Relaxed structures from a DFT study of the aqueous equilibrium [Mn(OH)3(H2O)3] ⇌ [Mn(OH)4(H2O)2]⁻ + H⁺

They can include metastable forms and fragments. Learned potentials proposed many of the starting structures.

A dissolved species (9 H, 1 Mn and 6 O atoms, quintet), relaxed in B3LYP-D4 in a continuum of water:
16
pbc="F F F"
Mn 0.173 0.08 0.267
O -1.152 0.078 -1.374
O 0.56 2.346 -0.345
O -0.444 -2.202 0.552
O -1.322 0.614 1.279
O 1.288 0.124 1.773
O 1.493 -0.44 -0.964
H 2.207 -0.094 1.56
H 2.27 -0.867 -0.576
H -1.096 0.788 2.204
H -0.31 -2.723 -0.256
H -0.944 -0.58 -2.058
H -0.269 2.834 -0.478
H 1.018 2.402 -1.199
H -2.083 -0.065 -1.138
H -1.389 -2.295 0.753

A dissolved species (7 H, 1 Mn and 5 O atoms, quintet), relaxed in B3LYP-D4 in a continuum of water:
13
pbc="F F F"
Mn 0.12 0.509 0.2
O -1.561 1.011 -0.444
O -0.953 -0.604 1.589
O 0.304 -1.248 -1.218
O 1.616 -0.003 1.205
O 1.094 1.807 -0.703
H -1.813 -0.948 1.294
H -1.566 1.646 -1.174
H 0.803 -1.999 -0.858
H 2.423 0.459 0.933
H 0.557 2.337 -1.311
H -0.481 -1.347 2.001
H -0.542 -1.62 -1.515

A dissolved species (5 H, 1 Mn and 4 O atoms, quintet), relaxed in B3LYP-D4 in a continuum of water:
10
pbc="F F F"
Mn 0.049 0.15 0.145
O 0.541 -1.337 -1.165
O -0.285 1.476 1.365
O 1.603 0.977 -0.454
O -1.455 -0.877 0.494
H -1.1 1.344 1.874
H 1.11 -1.113 -1.921
H 1.788 1.815 -0.005
H -2.067 -0.543 1.166
H -0.184 -1.892 -1.5

A dissolved species with 12 outer waters (33 H, 1 Mn and 18 O atoms, quintet), relaxed in B3LYP-D4 in a continuum of water:
52
pbc="F F F"
Mn -0.205 0.297 0.244
O -0.517 0.017 -1.782
O 0.763 2.379 -0.389
O -1.257 -1.782 0.537
O -1.945 1.083 0.3
O 0.096 0.581 2.07
O 1.505 -0.544 0.068
H -0.635 1.053 2.517
H 2.085 -0.349 0.827
H -2.208 1.286 1.224
H -0.733 -2.523 0.183
H 0.057 0.618 -2.316
H 0.004 2.996 -0.473
H 1.106 2.273 -1.302
H -0.296 -0.898 -2.114
H -2.096 -1.741 0.028
O -2.415 4.537 2.102
H -2.238 4.309 1.156
H -3.306 4.917 2.108
O 1.443 1.548 -2.947
H 2.053 0.772 -2.874
H 1.528 1.895 -3.847
O 3.466 -4.527 -0.55
H 3.907 -4.74 0.286
H 4.01 -3.802 -0.952
O 0.299 -2.373 -2.684
H -0.289 -2.969 -3.171
H 0.539 -2.837 -1.837
O 2.673 0.373 2.622
H 2.796 -0.356 3.247
H 1.686 0.502 2.563
O -1.739 3.616 -0.397
H -2.209 3.846 -1.213
H -1.921 2.641 -0.23
O 2.695 -0.781 -2.287
H 2.293 -0.657 -1.374
H 2.057 -1.378 -2.721
O -2.234 1.906 2.979
H -2.369 2.862 2.781
H -3.001 1.612 3.519
O 1.073 -3.189 -0.249
H 1.339 -2.25 -0.056
H 1.912 -3.706 -0.303
O 4.805 -2.423 -1.68
H 5.28 -2.633 -2.498
H 4.077 -1.808 -1.953
O -3.593 -0.821 -0.627
H -3.588 -0.783 -1.595
H -3.055 -0.033 -0.335
O -4.382 1.008 4.514
H -4.163 0.155 4.921
H -5.155 0.817 3.959

A dissolved species with 12 outer waters (33 H, 1 Mn and 18 O atoms, quintet), relaxed in B3LYP-D4 in a continuum of water:
52
pbc="F F F"
Mn -0.294 0.734 0.3
O -1.699 -0.128 -0.926
O -0.391 2.581 -1.14
O -0.525 -1.306 1.579
O -1.77 1.458 1.287
O 0.917 1.518 1.489
O 1.08 -0.123 -0.698
H 1.846 1.254 1.343
H 1.972 0.041 -0.324
H -1.467 1.976 2.055
H -0.359 -2.023 0.929
H -1.407 -0.788 -1.609
H -1.269 2.551 -1.572
H 0.255 2.566 -1.887
H -2.246 0.545 -1.408
H -1.48 -1.333 1.821
O -3.979 2.622 0.38
H -3.158 2.186 0.755
H -4.72 2.087 0.703
O -0.283 2.803 3.459
H -0.215 3.754 3.286
H 0.309 2.374 2.781
O -0.944 -1.896 -2.833
H -0.196 -1.375 -3.215
H -1.586 -2.01 -3.55
O 1.346 -1.479 3.568
H 1.089 -2.2 4.162
H 0.623 -1.432 2.894
O 0.572 -2.73 -0.529
H 0.018 -2.885 -1.315
H 0.837 -1.769 -0.625
O 3.418 0.375 0.733
H 4.278 0.686 0.416
H 3.582 -0.487 1.205
O 1.188 -0.25 -3.309
H 2.01 -0.698 -3.562
H 1.203 -0.201 -2.301
O 1.36 2.492 -3.265
H 1.327 1.521 -3.441
H 0.977 2.908 -4.052
O 2.922 -3.905 0.18
H 2.042 -3.573 -0.13
H 2.738 -4.764 0.59
O 3.607 -1.963 2.054
H 3.372 -2.68 1.418
H 2.81 -1.855 2.627
O -2.997 1.964 -2.023
H -3.579 1.982 -2.797
H -3.537 2.255 -1.241
O -3.11 -0.658 2.246
H -2.709 0.186 1.894
H -3.781 -0.908 1.595

A dissolved species with 12 outer waters (31 H, 1 Mn and 17 O atoms, quintet), relaxed in B3LYP-D4 in a continuum of water:
49
pbc="F F F"
Mn 0.393 1.69 0.69
O -1.324 2.03 -0.031
O -0.495 0.99 2.384
O 0.561 -0.415 -0.041
O 1.956 1.799 1.745
O 1.293 2.489 -0.732
H -1.356 0.49 2.301
H -1.281 2.374 -0.941
H 1.33 -0.898 0.361
H 2.745 2.022 1.229
H 0.731 2.545 -1.533
H 0.141 0.389 2.85
H -0.208 -0.999 0.194
O 0.634 -4.048 0.783
H 0.672 -4.587 -0.021
H -0.152 -3.464 0.664
O -2.846 3.585 1.609
H -2.293 3.031 1.002
H -3.705 3.139 1.629
O 2.437 -1.987 1.131
H 1.932 -2.811 0.938
H 3.139 -1.893 0.441
O 1.733 -0.33 3.323
H 1.952 -1.04 2.684
H 2.024 0.483 2.832
O -2.562 -1.503 -1.898
H -1.743 -1.146 -2.321
H -2.998 -2.055 -2.564
O -0.177 -0.37 -2.679
H 0.252 -0.412 -1.789
H 0.419 -0.832 -3.287
O 3.601 1.247 -1.27
H 3.934 1.627 -2.096
H 2.725 1.697 -1.102
O 4.252 -1.368 -0.825
H 4.093 -1.859 -1.645
H 3.98 -0.436 -1.027
O -2.746 -0.436 2.145
H -3.398 -0.462 2.86
H -3.211 -0.085 1.334
O -0.614 2.337 -2.827
H -0.495 2.742 -3.699
H -0.461 1.37 -2.947
O -3.548 0.533 -0.204
H -2.724 1.091 -0.177
H -3.328 -0.183 -0.838
O -1.408 -2.212 0.5
H -1.919 -2.099 -0.335
H -1.938 -1.772 1.2

A dissolved species with 12 outer waters (31 H, 1 Mn and 17 O atoms, quintet), relaxed in B3LYP-D4 in a continuum of water:
49
pbc="F F F"
Mn -0.166 0.44 1.12
O -2.007 0.712 0.911
O -0.584 -1.51 1.446
O 0.243 0.113 -1.094
O 1.626 -0.017 1.585
O 0.186 2.257 1.34
H -1.477 -1.919 1.314
H -2.25 1.653 0.809
H 1.106 -0.363 -1.143
H 2.255 0.731 1.653
H -0.606 2.804 1.156
H 0.079 -2.182 1.137
H -0.416 -0.493 -1.528
O -3.567 -0.838 -0.588
H -3.009 -0.21 -0.046
H -3.571 -1.648 -0.039
O 1.275 -3.345 0.677
H 1.809 -2.783 0.073
H 1.703 -3.197 1.554
O -2.198 3.518 0.511
H -2.614 4.295 0.913
H -1.995 3.764 -0.429
O 3.732 1.923 1.453
H 3.269 2.468 0.769
H 4.428 1.451 0.973
O -2.8 -3.018 0.968
H -3.09 -3.618 1.671
H -2.256 -3.561 0.339
O 2.26 -2.222 3.001
H 2.062 -1.361 2.54
H 3.219 -2.225 3.134
O 0.705 2.453 -2.416
H 0.996 2.262 -3.32
H 0.514 1.573 -2.002
O 2.549 -1.241 -0.592
H 3.464 -1.029 -0.828
H 2.357 -0.774 0.274
O -1.536 -1.611 -2.153
H -1.731 -1.543 -3.1
H -2.366 -1.326 -1.674
O 2.082 3.411 -0.133
H 1.359 3.008 0.426
H 1.823 3.146 -1.039
O -1.498 4.042 -2.067
H -2.18 3.753 -2.691
H -0.718 3.46 -2.251
O -1.064 -4.051 -0.859
H -0.242 -3.912 -0.348
H -1.158 -3.237 -1.405

A dissolved species (6 H, 1 Mn and 5 O atoms, charge -1, quintet), relaxed in B3LYP-D4 in a continuum of water:
12
pbc="F F F"
Mn -0.176 0.464 0.267
O -0.602 1.186 -1.442
O 0.133 0.049 2.098
O 0.62 -1.604 -0.547
O -1.958 -0.179 0.429
O 1.541 1.276 0.173
H 2.026 1.125 0.998
H -0.05 -2.043 -1.096
H -0.64 -0.4 2.473
H 0.17 1.635 -1.816
H -2.44 -0.034 -0.398
H 1.378 -1.476 -1.14

A dissolved species (4 H, 1 Mn and 4 O atoms, charge -1, quintet), relaxed in B3LYP-D4 in a continuum of water:
9
pbc="F F F"
Mn -0.001 0.001 -0.003
O 0.907 -1.518 -0.656
O 1.563 1.032 -0.225
O -1.559 -1.035 0.236
O -0.911 1.522 0.642
H 2.284 0.485 -0.57
H -2.278 -0.489 0.589
H 0.32 -2.289 -0.661
H -0.324 2.292 0.649

A dissolved species (6 H, 1 Mn and 5 O atoms, charge -1, quintet), relaxed in B3LYP-D4 in a continuum of water:
12
pbc="F F F"
Mn -0.219 0.453 0.268
O -0.649 1.202 -1.43
O 0.12 -0.054 2.073
O 0.533 -1.604 -0.606
O -2.036 -0.115 0.341
O 1.513 1.245 0.293
H 1.753 1.69 -0.532
H 0.253 -1.704 -1.53
H -0.601 -0.553 2.481
H 0.093 1.643 -1.867
H -2.265 -0.59 1.153
H 1.503 -1.614 -0.643

A dissolved species (4 H, 1 Mn and 4 O atoms, charge -1, quintet), relaxed in B3LYP-D4 in a continuum of water:
9
pbc="F F F"
Mn -0.151 -0.1 0.005
O 0.549 -1.514 -1.029
O 1.423 0.935 -0.084
O -1.741 -1.107 0.156
O -0.957 1.27 1.024
H 2.151 0.518 -0.566
H -2.399 -0.624 0.677
H 1.455 -1.375 -1.339
H -0.33 1.998 1.155

A dissolved species (8 H, 1 Mn and 6 O atoms, charge -1, quintet), relaxed in B3LYP-D4 in a continuum of water:
15
pbc="F F F"
Mn 0.001 -0.008 0
O -0.648 1.735 0.439
O 1.436 0.208 1.245
O -1.434 -0.227 -1.242
O 0.653 -1.749 -0.442
O -1.431 -0.996 1.809
O 1.441 0.998 -1.795
H -1.989 0.567 -1.245
H 0.86 1.186 -2.55
H 0.074 -2.158 -1.101
H 1.993 -0.585 1.245
H -0.069 2.146 1.097
H -0.853 -1.105 2.58
H 2.019 0.286 -2.112
H -2.051 -0.297 2.072

A dissolved species (8 H, 1 Mn and 6 O atoms, charge -1, quintet), relaxed in B3LYP-D4 in a continuum of water:
15
pbc="F F F"
Mn -0.194 0.062 -0.11
O -0.824 1.803 0.362
O 1.276 0.304 1.09
O -1.669 -0.122 -1.313
O 0.346 -1.695 -0.641
O -1.564 -0.922 1.743
O 1.185 1.06 -1.956
H -2.213 0.678 -1.292
H 2.019 1.341 -1.548
H 1.164 -1.992 -0.219
H 1.859 -0.466 1.144
H -0.229 2.193 1.02
H -1.461 -1.885 1.682
H 1.441 0.333 -2.545
H -1.136 -0.69 2.582

A dissolved species (4 H, 1 Mn and 4 O atoms, charge -1, quintet), relaxed in B3LYP-D4 in a continuum of water:
9
pbc="F F F"
Mn 0.031 -0.151 0.203
O 0.761 -1.862 0.524
O -0.744 1.555 -0.015
O -0.38 -0.066 2.044
O 0.508 -0.327 -1.614
H -0.823 0.771 2.249
H 0.266 0.431 -2.165
H -0.723 1.886 -0.925
H 1.104 -2.237 -0.301

A dissolved species (4 H, 1 Mn and 4 O atoms, charge -1, quintet), relaxed in B3LYP-D4 in a continuum of water:
9
pbc="F F F"
Mn 0 0 0
O -0.955 -1.556 0.477
O -1.079 0.362 -1.505
O 0.818 -0.081 1.699
O 1.218 1.275 -0.672
H 1.504 0.587 1.843
H 1.966 1.457 -0.085
H -1.86 -0.206 -1.579
H -1.611 -1.836 -0.178

A dissolved species (6 H, 1 Mn and 5 O atoms, charge -1, quintet), relaxed in B3LYP-D4 in a continuum of water:
12
pbc="F F F"
Mn 0.407 -0.398 -0.055
O -0.473 -0.887 -1.67
O -0.998 1.461 0.32
O 1.422 -0.168 1.54
O 1.731 0.645 -0.938
O -0.718 -1.619 0.879
H -0.158 -0.399 -2.443
H -0.59 2.063 0.963
H -1.818 1.167 0.748
H 1.002 -0.644 2.271
H 1.564 0.77 -1.883
H -1.373 -1.989 0.268

A dissolved species (6 H, 1 Mn and 5 O atoms, charge -1, quintet), relaxed in B3LYP-D4 in a continuum of water:
12
pbc="F F F"
Mn 0.057 -0.614 0.041
O -0.72 -0.109 1.703
O 1.683 -0.982 0.959
O 0.823 -1.468 -1.48
O -1.575 -0.453 -0.922
O 0.754 1.558 -0.559
H -1.639 0.184 1.628
H 1.604 -0.714 1.887
H 0.184 -1.481 -2.207
H -2.289 -0.049 -0.408
H -0.004 2.092 -0.843
H 1.122 2.036 0.201

A dissolved species (8 H, 1 Mn and 6 O atoms, charge -1, quintet), relaxed in B3LYP-D4 in a continuum of water:
15
pbc="F F F"
Mn 0.012 -0.006 0.004
O -0.629 1.737 0.456
O 1.454 0.198 1.242
O -1.437 -0.216 -1.225
O 0.661 -1.743 -0.458
O -1.405 -1.021 1.812
O 1.43 1 -1.806
H -1.989 0.58 -1.22
H 0.826 1.266 -2.517
H 0.078 -2.147 -1.117
H 2.004 -0.598 1.239
H -0.049 2.138 1.12
H -0.83 -1.099 2.59
H 1.933 0.262 -2.185
H -2.059 -0.351 2.067

A dissolved species with 12 outer waters (30 H, 1 Mn and 17 O atoms, charge -1, quintet), relaxed in B3LYP-D4 in a continuum of water:
48
pbc="F F F"
Mn -0.542 1.039 0.515
O -1.119 1.773 -1.174
O -0.117 0.665 2.328
O 0.092 -0.932 -0.328
O -2.338 0.435 0.848
O 1.12 1.944 0.301
H 1.743 1.841 1.051
H -0.503 -1.265 -1.038
H -0.929 0.548 2.851
H -0.807 2.689 -1.284
H -2.959 0.807 0.204
H 1.018 -1.046 -0.645
O -1.838 -1.773 -2.105
H -2.341 -0.949 -2.338
H -1.679 -2.241 -2.937
O 1.031 -1.69 2.901
H 0.431 -2.367 2.514
H 0.606 -0.816 2.675
O -3.136 0.594 -2.43
H -2.421 1.142 -1.997
H -3.202 0.926 -3.338
O 0.198 0.837 -3.357
H -0.304 1.128 -2.548
H 0.076 -0.124 -3.382
O 0.559 4.277 -0.882
H 1.152 4.346 -1.645
H 0.869 3.466 -0.393
O 3.392 -1.144 1.653
H 3.217 -1.189 0.687
H 2.544 -1.435 2.078
O 2.743 -1.133 -1.05
H 3.054 -1.75 -1.729
H 2.792 -0.221 -1.451
O 2.526 1.389 -1.919
H 2.029 1.632 -1.088
H 1.801 1.22 -2.562
O -0.756 -3.579 1.856
H -0.318 -4.118 1.181
H -1.47 -3.091 1.367
O 3.145 1.518 2.248
H 3.303 0.562 2.032
H 3.954 1.973 1.972
O -2.739 -2.224 0.546
H -2.589 -1.255 0.713
H -2.517 -2.308 -0.403
O -2.922 0.262 3.435
H -2.829 0.319 2.444
H -3.021 -0.683 3.621

A dissolved species with 12 outer waters (30 H, 1 Mn and 17 O atoms, charge -1, quintet), relaxed in B3LYP-D4 in a continuum of water:
48
pbc="F F F"
Mn 0.312 -0.675 0.123
O -0.232 -0.033 -1.581
O 0.914 -0.905 1.93
O 0.047 -2.875 -0.371
O -1.446 -0.458 0.784
O 2.146 -0.638 -0.452
H 2.743 -0.935 0.259
H -0.858 -3.016 -0.753
H 0.208 -1.214 2.517
H 0.477 0.072 -2.246
H -2.088 -0.192 0.112
H 0.688 -3.045 -1.097
O 1.019 3.18 0.429
H 1.678 2.751 -0.162
H 1.063 2.656 1.268
O -3.644 1.437 -0.753
H -2.791 1.935 -0.831
H -4.324 2.04 -1.087
O 2.142 -2.682 -2.212
H 2.262 -1.893 -1.614
H 2.912 -3.245 -2.045
O -1.228 2.078 4.1
H -1.126 2.023 5.062
H -1.67 1.228 3.839
O 3.457 -1.618 2.033
H 2.48 -1.439 2.126
H 3.53 -2.58 1.953
O 1.183 1.704 2.752
H 1.118 0.755 2.475
H 0.355 1.866 3.261
O -2.515 -3.1 -1.288
H -2.664 -2.222 -1.731
H -2.668 -3.763 -1.977
O -1.15 2.472 -1.174
H -0.81 1.558 -1.373
H -0.488 2.811 -0.528
O -2.677 -0.645 -2.442
H -1.733 -0.428 -2.2
H -3.189 0.022 -1.935
O -2.3 -0.271 3.259
H -2.008 -0.348 2.299
H -3.268 -0.302 3.236
O 2.757 1.783 -1.274
H 2.597 0.856 -0.912
H 3.709 1.941 -1.191
O 1.703 0.726 -3.597
H 1.222 1.393 -4.109
H 2.154 1.232 -2.881

A dissolved species with 12 outer waters (30 H, 1 Mn and 17 O atoms, charge -1, quintet), relaxed in B3LYP-D4 in a continuum of water:
48
pbc="F F F"
Mn -0.128 1.181 -0.243
O -0.4 1.986 -1.936
O 0.111 0.773 1.618
O 0.395 -0.945 -0.907
O -1.986 0.755 -0.149
O 1.697 1.788 -0.258
H 1.966 2.114 0.62
H 0.067 -1.198 -1.801
H -0.702 0.494 2.066
H 0.402 2.434 -2.256
H -2.565 1.262 -0.753
H 1.38 -1.008 -0.906
O 2.306 3.247 -2.371
H 2.86 2.693 -2.941
H 2.184 2.713 -1.533
O 0.869 -3.345 2.747
H 0.159 -3.141 2.083
H 1.329 -4.121 2.393
O -1.004 -2.556 0.939
H -1.563 -1.904 1.421
H -0.471 -2.007 0.32
O 2.131 -0.931 2.197
H 1.351 -0.345 1.99
H 1.752 -1.808 2.436
O -1.029 -1.602 -3.179
H -0.919 -2.447 -3.64
H -1.774 -1.735 -2.533
O 1.868 2.569 2.631
H 2.543 2.005 3.065
H 1.144 1.934 2.396
O -2.866 -1.623 -1.205
H -2.541 -0.761 -0.832
H -2.502 -2.277 -0.583
O 3.064 -0.566 -0.404
H 2.7 0.357 -0.416
H 2.886 -0.838 0.526
O 3.686 0.669 3.729
H 3.143 -0.014 3.256
H 3.517 0.517 4.671
O -3.842 1.782 -2.101
H -3.254 1.436 -2.819
H -4.583 1.16 -2.062
O -2.541 -0.528 2.084
H -3.477 -0.65 2.3
H -2.514 0.008 1.241
O -1.889 1.011 -3.878
H -1.281 1.4 -3.181
H -1.676 0.057 -3.842

A dissolved species with 12 outer waters (30 H, 1 Mn and 17 O atoms, charge -1, quintet), relaxed in B3LYP-D4 in a continuum of water:
48
pbc="F F F"
Mn 0.507 0.756 0.772
O 0.501 2.151 -0.541
O 0.384 -0.541 2.171
O 1.683 -0.744 -0.449
O -1.294 0.357 0.234
O 2.064 1.541 1.53
H 2.44 0.982 2.231
H 1.13 -1.151 -1.155
H -0.343 -0.387 2.814
H 1.241 2.766 -0.428
H -1.626 1.006 -0.411
H 2.394 -0.279 -0.955
O 2.662 -0.637 3.521
H 1.784 -0.684 3.04
H 3.227 -1.282 3.07
O 0.025 -3.067 1.398
H 0.868 -3.373 1.032
H 0.198 -2.123 1.69
O 0.731 1.101 -3.022
H 0.484 0.158 -2.916
H 0.63 1.484 -2.106
O -1.718 -2.147 -0.531
H -1.109 -2.61 0.095
H -1.601 -1.185 -0.267
O 3.43 0.66 -2.056
H 3.622 1.402 -1.43
H 2.635 0.94 -2.554
O -1.979 2.844 -1.363
H -1.04 2.747 -1.065
H -1.939 2.66 -2.325
O 3.84 2.572 -0.126
H 4.719 2.554 0.28
H 3.218 2.175 0.557
O -4.131 -2.457 0.754
H -3.277 -2.441 0.251
H -4.056 -3.216 1.351
O -1.719 -0.197 4.046
H -1.858 -1.037 4.508
H -2.413 -0.175 3.335
O -3.371 0.007 1.913
H -2.605 0.174 1.297
H -3.728 -0.856 1.608
O -1.525 2.22 -4.104
H -2.088 1.498 -4.423
H -0.691 1.778 -3.801
O 0.051 -1.621 -2.523
H 0.317 -2.398 -3.035
H -0.671 -1.923 -1.912

A dissolved species with 12 outer waters (32 H, 1 Mn and 18 O atoms, charge -1, quintet), relaxed in B3LYP-D4 in a continuum of water:
51
pbc="F F F"
Mn -0.168 -0.259 -0.855
O -1.075 1.441 -0.829
O 1.14 0.371 0.404
O -1.474 -0.95 -2.083
O 0.729 -1.955 -0.873
O -1.676 -0.928 0.992
O 1.248 0.445 -2.672
H -2.219 -0.34 -2.192
H 0.928 1.355 -2.874
H 0.406 -2.54 -1.574
H 2.017 -0.004 0.202
H -0.671 2.025 -0.163
H -1.136 -0.764 1.794
H 0.923 -0.108 -3.417
H -2.39 -0.252 0.97
O 1.113 3.166 3.75
H 0.268 3.395 4.167
H 1.332 2.265 4.099
O -2.172 -3.645 0.927
H -2.119 -2.668 1.031
H -2.17 -3.751 -0.052
O 1.568 4.471 -1.094
H 2.519 4.359 -1.237
H 1.365 3.939 -0.28
O 0.007 2.924 -2.845
H -0.516 2.433 -2.16
H 0.581 3.518 -2.31
O 0.52 -0.803 2.715
H 0.81 -0.324 1.885
H 0.629 -1.752 2.475
O -3.463 1.049 0.274
H -2.615 1.296 -0.198
H -3.651 1.792 0.867
O 0.641 -3.331 1.467
H -0.296 -3.616 1.432
H 0.736 -2.839 0.608
O -2.083 -3.559 -1.864
H -1.915 -2.58 -1.959
H -2.922 -3.72 -2.319
O -0.117 -1.313 -4.368
H -0.58 -0.898 -5.111
H -0.727 -1.208 -3.586
O 1.789 0.644 4.613
H 1.333 0.029 3.98
H 1.426 0.427 5.485
O 0.821 2.919 0.988
H 0.915 3.041 1.961
H 1.055 1.964 0.812
O 3.322 -1.435 -0.512
H 3.618 -1.979 0.233
H 2.396 -1.747 -0.704

A dissolved species with 12 outer waters (32 H, 1 Mn and 18 O atoms, charge -1, quintet), relaxed in B3LYP-D4 in a continuum of water:
51
pbc="F F F"
Mn -0.284 -0.631 -0.268
O -1.36 0.971 -0.381
O 0.897 0.25 0.971
O -1.426 -1.513 -1.509
O 0.809 -2.202 -0.113
O -1.672 -1.424 1.52
O 1.143 0.222 -2.071
H -2.108 -0.922 -1.861
H 0.747 1.103 -2.277
H 0.574 -2.889 -0.754
H 1.806 -0.088 0.909
H -1.215 1.535 0.395
H -1.242 -1.118 2.344
H 1.118 -0.304 -2.909
H -2.593 -1.07 1.538
O -0.22 2.607 -2.198
H -0.739 2.058 -1.551
H 0.276 3.234 -1.624
O 3.378 -1.474 0.426
H 2.499 -1.822 0.137
H 3.618 -0.809 -0.255
O 0.248 -0.557 3.414
H 0.516 -0.203 2.517
H 0.62 -1.463 3.397
O 1.081 4.287 -0.341
H 0.857 3.78 0.48
H 2.048 4.257 -0.396
O 0.458 1.999 4.487
H -0.341 2.185 5.004
H 0.398 1.042 4.265
O 1.197 -1.364 -4.298
H 0.584 -2.091 -4.009
H 0.772 -0.967 -5.073
O -0.44 -3.234 -3.221
H -1.154 -3.582 -3.775
H -0.88 -2.593 -2.58
O 1.141 -3.106 2.446
H 0.445 -3.756 2.624
H 0.98 -2.813 1.509
O -3.933 0.807 -0.899
H -4.291 1.704 -0.961
H -2.948 0.92 -0.725
O 0.285 2.701 1.72
H 0.325 2.65 2.698
H 0.593 1.798 1.423
O -4.294 -0.558 1.425
H -4.268 -0.008 0.6
H -4.524 0.062 2.134
O 3.789 0.525 -1.519
H 2.823 0.483 -1.739
H 3.908 1.38 -1.078

A dissolved species with 12 outer waters (32 H, 1 Mn and 18 O atoms, charge -1, quintet), relaxed in B3LYP-D4 in a continuum of water:
51
pbc="F F F"
Mn 0.365 -0.27 0.051
O -0.41 1.361 0.675
O 1.693 -0.208 1.442
O -0.934 -0.31 -1.367
O 1.181 -1.878 -0.616
O -1.146 -1.556 1.422
O 1.972 1.028 -1.361
H -1.727 0.204 -1.142
H 1.498 1.021 -2.227
H 0.654 -2.265 -1.336
H 2.524 -0.597 1.129
H 0.063 1.74 1.434
H -0.614 -1.758 2.225
H 2.701 0.373 -1.451
H -1.976 -1.112 1.728
O -1.535 -4.014 0.313
H -1.501 -3.126 0.753
H -2.352 -4.43 0.624
O 0.914 -2.137 3.19
H 1.271 -1.376 2.659
H 1.08 -2.902 2.594
O 1.252 -3.988 1.08
H 0.336 -4.298 0.947
H 1.298 -3.204 0.467
O 2.03 2.341 2.292
H 2.197 2.825 1.456
H 1.989 1.39 2.011
O -3.011 1.459 0.188
H -3.209 2.385 -0.069
H -2.05 1.481 0.452
O 2.358 3.497 -0.297
H 2.324 2.613 -0.744
H 3.197 3.896 -0.57
O 3.641 -1.176 -1.318
H 3.887 -1.563 -2.172
H 2.744 -1.562 -1.097
O -3.534 -0.383 2.089
H -3.548 0.019 2.971
H -3.495 0.379 1.458
O -1.241 -2.84 -2.259
H -1.237 -1.894 -1.962
H -1.414 -3.343 -1.436
O 0.231 0.811 -3.48
H 0.454 0.111 -4.112
H -0.284 0.355 -2.753
O -3.039 4.159 -0.683
H -2.063 4.052 -0.802
H -3.136 4.8 0.037
O -0.435 3.431 -1.051
H 0.451 3.82 -0.931
H -0.414 2.636 -0.452

A dissolved species with 12 outer waters (32 H, 1 Mn and 18 O atoms, charge -1, quintet), relaxed in B3LYP-D4 in a continuum of water:
51
pbc="F F F"
Mn 0.238 -0.422 -0.188
O -0.249 1.335 0.434
O 1.608 -0.533 1.154
O -1.145 -0.364 -1.512
O 0.774 -2.15 -0.833
O -1.414 -1.36 1.388
O 1.846 0.69 -1.662
H -1.9 0.209 -1.285
H 1.272 0.961 -2.417
H 0.07 -2.577 -1.352
H 2.139 -1.342 1.075
H 0.406 1.682 1.059
H -0.927 -1.291 2.245
H 2.398 -0.057 -1.993
H -2.064 -0.618 1.422
O 3.004 -1.739 -2.246
H 2.165 -2.003 -1.771
H 2.882 -2.032 -3.161
O -1.798 -2.883 -2.175
H -2.084 -3.253 -1.311
H -1.662 -1.916 -1.983
O 2.78 2.929 -0.371
H 2.516 2.121 -0.876
H 3.7 3.095 -0.623
O -0.195 1.317 -3.41
H -0.439 2.135 -2.931
H -0.6 0.616 -2.83
O -2.366 -3.738 0.451
H -2.063 -2.889 0.861
H -3.297 -3.823 0.705
O -2.718 1.079 1.444
H -1.787 1.277 1.15
H -3.227 1.227 0.623
O -3.35 1.601 -1.255
H -3.977 1.713 -1.984
H -2.644 2.277 -1.393
O 0.241 1.932 3.9
H -0.528 2.269 3.416
H 0.993 2.009 3.262
O 2.243 -3.553 0.887
H 1.624 -3.119 0.238
H 1.689 -3.77 1.65
O -1.046 3.088 -1.377
H -0.678 2.487 -0.659
H -0.959 3.993 -1.046
O 2.382 1.809 2.165
H 2.216 0.889 1.82
H 2.579 2.324 1.351
O 0.306 -0.888 3.491
H 0.878 -0.788 2.684
H 0.167 0.044 3.767
